Relaxed surfaces of Rb2Au5Ag5 (Pmmm)

Miller indices refer to the conventional cell with roughly a = 5.9 Å, b = 10.2 Å, c = 4.5 Å. A slab's termination, or an adsorbate's site, needn't be the most stable one. Unless it was free, the lattice is the bulk crystal's, which may come from another functional.

A (010) slab (20 Ag, 20 Au and 8 Rb atoms), relaxed in r2SCAN:
48
Lattice="7.3962 0 0 2.0525 7.1057 0 0 0 36.3378" pbc="T T F"
Rb 0 0 7.836
Au 3.698 0 8.172
Au 2.432 1.889 9.738
Au 7.016 5.216 9.738
Ag 4.956 0.869 10.507
Ag 7.296 2.624 10.527
Ag 2.153 4.482 10.527
Ag 4.492 6.237 10.507
Au 4.724 3.553 11.096
Au 0 0 11.438
Ag 5.983 1.829 13.047
Ag 3.466 5.276 13.047
Rb 2.397 1.815 13.067
Rb 7.051 5.291 13.067
Au 0 0 14.655
Au 4.724 3.553 14.861
Ag 4.902 0.865 15.623
Ag 7.26 2.639 15.601
Ag 2.189 4.467 15.601
Ag 4.547 6.241 15.623
Au 2.398 1.806 16.479
Au 7.05 5.3 16.479
Rb 0 0 18.107
Au 3.698 0 18.169
Au 1.026 3.553 18.169
Rb 4.724 3.553 18.231
Au 2.326 1.747 19.859
Au 7.123 5.359 19.859
Ag 4.861 0.914 20.737
Ag 7.219 2.688 20.715
Ag 2.23 4.418 20.715
Ag 4.588 6.192 20.737
Au 0 0 21.477
Au 4.724 3.553 21.683
Rb 2.327 1.738 23.271
Ag 6.137 1.724 23.291
Ag 3.311 5.382 23.291
Rb 7.122 5.368 23.271
Au 4.724 3.553 24.899
Au 0 0 25.242
Ag 4.824 0.929 25.811
Ag 7.164 2.684 25.831
Ag 2.284 4.422 25.831
Ag 4.624 6.176 25.811
Au 2.292 1.664 26.599
Au 7.157 5.442 26.599
Au 1.026 3.553 28.166
Rb 4.724 3.553 28.502

A (010) slab (10 Ag, 10 Au and 4 Rb atoms), relaxed in r2SCAN with the first 12 atoms held:
24
Lattice="4.4454 0 0 0 5.9112 0 0 0 34.6466" pbc="T T F"
Ag 2.223 0 13.059
Rb 0 2.956 13.059
Au 0 0 14.771
Ag 2.223 1.479 15.615
Ag 2.223 4.432 15.615
Au 0 2.956 16.478
Rb 0 0 18.169
Au 2.223 2.956 18.169
Au 0 2.956 19.86
Ag 2.223 1.479 20.723
Ag 2.223 4.432 20.723
Au 0 0 21.567
Rb 0 0 7.627
Au 2.223 2.956 8.012
Au 0 2.956 9.67
Ag 2.223 1.462 10.497
Ag 2.223 4.45 10.497
Au 0 0 11.261
Rb 0 2.956 23.25
Ag 2.223 0 23.308
Au 0 0 25.118
Ag 2.223 1.475 25.856
Ag 2.223 4.437 25.856
Au 0 2.956 26.433

A (201) slab (25 Ag, 25 Au and 10 Rb atoms), relaxed in r2SCAN with the first 24 atoms held:
60
Lattice="10.2189 0 0 0 10.6766 0 0 0 26.977" pbc="T T F"
Ag 5.109 2.28 11.643
Au 0 7.618 11.643
Ag 2.554 1.461 12.875
Ag 7.665 1.461 12.875
Rb 0 4.131 12.874
Au 3.398 4.131 12.874
Au 6.821 4.131 12.874
Ag 2.554 6.801 12.873
Ag 7.665 6.801 12.873
Au 1.691 9.469 12.874
Rb 5.109 9.469 12.874
Au 8.528 9.469 12.874
Au 0 0.644 14.104
Ag 5.109 5.982 14.104
Au 1.691 2.495 15.335
Rb 5.109 2.495 15.335
Au 8.528 2.495 15.335
Ag 2.554 5.163 15.336
Ag 7.665 5.163 15.336
Rb 0 7.833 15.335
Au 3.398 7.833 15.335
Au 6.821 7.833 15.335
Ag 2.554 10.503 15.334
Ag 7.665 10.503 15.334
Rb 5.109 2.052 7.405
Rb 0 7.361 7.462
Ag 2.45 4.633 8.025
Ag 7.769 4.633 8.025
Au 3.369 7.211 8.048
Au 6.85 7.211 8.048
Ag 2.655 9.978 8.014
Ag 7.564 9.978 8.014
Au 1.699 1.854 8.051
Au 8.52 1.854 8.051
Au 0 3.803 9.149
Ag 5.109 9.154 9.13
Rb 0 0.365 10.425
Au 3.504 0.445 10.381
Au 6.715 0.445 10.381
Ag 2.55 3.091 10.437
Ag 7.669 3.091 10.437
Rb 5.109 5.691 10.392
Au 1.605 5.772 10.396
Au 8.614 5.772 10.396
Ag 2.543 8.441 10.43
Ag 7.676 8.441 10.43
Au 0 4.308 16.629
Ag 5.109 9.652 16.641
Au 3.397 0.96 17.73
Au 6.822 0.96 17.73
Ag 2.622 3.642 17.738
Ag 7.597 3.642 17.738
Au 1.714 6.287 17.732
Au 8.505 6.287 17.732
Ag 2.497 8.981 17.738
Ag 7.721 8.981 17.738
Rb 0 1.098 18.439
Rb 5.109 6.469 18.491
Au 0 8.247 18.598
Ag 5.109 2.857 18.702

A (100) slab (10 Ag, 10 Au and 4 Rb atoms), relaxed in r2SCAN with the first 10 atoms held:
24
Lattice="4.4454 0 0 0 10.2189 0 0 0 27.7224" pbc="T T F"
Rb 0 0 12.382
Au 0 3.398 12.382
Ag 2.223 5.109 12.382
Au 0 6.821 12.382
Ag 2.223 2.554 13.861
Ag 2.223 7.665 13.861
Au 2.223 0 15.337
Au 0 1.691 15.337
Rb 0 5.109 15.337
Au 0 8.528 15.337
Ag 2.223 2.36 8.072
Rb 0 5.169 9.132
Au 0 1.6 9.42
Au 2.223 10.153 9.563
Au 0 8.597 9.654
Ag 2.223 2.589 10.896
Ag 2.223 7.608 10.917
Ag 2.223 2.516 16.799
Ag 2.223 7.693 16.818
Au 0 3.488 18.073
Ag 2.223 5.038 18.252
Au 0 6.723 18.288
Rb 0 0.058 18.523
Ag 2.223 7.485 19.648

A (120) slab (30 Ag, 30 Au and 12 Rb atoms), relaxed in r2SCAN:
72
Lattice="8.8909 0 0 0 15.6268 0 0 0 27.4967" pbc="T T F"
Rb 0.005 0.262 7.864
Ag 2.232 7.498 8.062
Au 4.465 3.273 8.941
Ag 2.301 4.892 8.901
Au 8.88 3.489 8.984
Ag 6.598 4.956 9.032
Ag 2.254 12.994 8.994
Ag 6.633 13.04 8.99
Au 8.863 6.465 9.262
Au 4.475 6.602 9.387
Rb 8.809 10.011 9.404
Rb 4.469 10.103 9.552
Au 6.709 2.239 10.024
Au 2.192 2.266 10.028
Au 0 13.369 10.482
Au 4.443 13.617 10.505
Ag 6.721 7.202 10.846
Ag 2.171 7.324 10.824
Ag 2.139 15.133 10.886
Ag 6.753 15.13 10.918
Au 4.446 1.026 11.02
Au 0.005 1.208 11.34
Ag 2.273 12.303 11.74
Ag 6.617 12.308 11.742
Rb 4.443 4.42 11.959
Rb 0.008 4.535 12.007
Au 4.451 7.795 12.327
Au 8.887 7.912 12.411
Ag 2.268 9.522 12.647
Ag 6.623 9.509 12.646
Au 8.889 11.113 12.8
Ag 2.323 1.68 12.894
Ag 6.57 1.686 12.894
Au 4.448 11.205 13.053
Au 2.226 6.702 13.726
Rb 0.002 14.464 13.747
Rb 4.448 14.579 13.749
Au 6.671 6.714 13.771
Au 0.002 2.211 14.443
Ag 2.125 11.73 14.603
Ag 6.768 11.737 14.603
Au 4.444 2.303 14.697
Ag 6.714 3.894 14.85
Ag 2.178 3.908 14.851
Au 4.441 5.504 15.086
Au 0.006 5.621 15.169
Rb 4.453 8.881 15.489
Rb 8.888 8.996 15.538
Ag 2.172 1.108 15.755
Ag 6.718 1.114 15.756
Au 4.45 12.209 16.156
Au 0 12.39 16.477
Ag 2.307 13.913 16.579
Ag 6.585 13.91 16.61
Ag 6.616 6.093 16.673
Ag 2.276 6.214 16.651
Au 4.446 0.048 17.015
Au 8.888 15.426 16.992
Au 2.263 11.178 17.473
Au 6.637 11.15 17.468
Rb 0.024 3.313 17.945
Rb 4.363 3.405 18.093
Au 0.03 6.815 18.109
Au 4.417 6.951 18.235
Ag 2.187 0.376 18.507
Ag 6.7 0.423 18.503
Ag 2.153 8.46 18.465
Au 4.435 9.927 18.513
Ag 6.747 8.525 18.596
Au 0.02 10.144 18.556
Ag 6.677 5.918 19.435
Rb 4.45 13.155 19.633

A (130) slab (20 Ag, 20 Au and 8 Rb atoms), relaxed in r2SCAN with the first 20 atoms held:
48
Lattice="4.4454 0 0 0 20.4672 0 0 0 27.708" pbc="T T F"
Ag 2.223 0.013 12.378
Au 0 1.716 12.386
Rb 0 5.131 12.378
Au 0 8.547 12.371
Ag 2.223 10.25 12.379
Au 0 11.96 12.368
Rb 0 15.365 12.378
Au 0 18.77 12.389
Ag 2.223 2.577 13.855
Ag 2.223 7.692 13.854
Ag 2.223 12.808 13.853
Au 2.223 17.926 13.854
Rb 0 0.02 15.33
Au 0 3.425 15.34
Ag 2.223 5.135 15.329
Au 0 6.838 15.337
Rb 0 10.253 15.33
Au 0 13.669 15.322
Ag 2.223 15.372 15.33
Au 0 17.082 15.319
Ag 2.223 2.75 8.081
Rb 0 10.329 9.22
Rb 0 20.404 9.166
Au 0 3.536 9.426
Ag 2.223 15.347 9.415
Ag 2.223 5.226 9.452
Au 0 6.794 9.631
Au 0 13.78 9.624
Au 0 16.928 9.603
Ag 2.223 2.545 10.902
Ag 2.223 7.76 10.899
Au 2.223 12.747 10.867
Ag 2.223 17.941 10.899
Au 2.223 2.632 16.804
Ag 2.223 7.648 16.776
Ag 2.223 12.861 16.802
Ag 2.223 17.908 16.81
Au 0 1.641 18.042
Ag 2.223 10.202 18.233
Ag 2.223 0.129 18.29
Au 0 8.615 18.318
Au 0 11.828 18.277
Au 0 18.94 18.28
Rb 0 15.399 18.53
Rb 0 5.012 18.658
Au 2.223 7.592 19.548
Ag 2.223 12.658 19.601
Ag 2.223 18.124 19.618
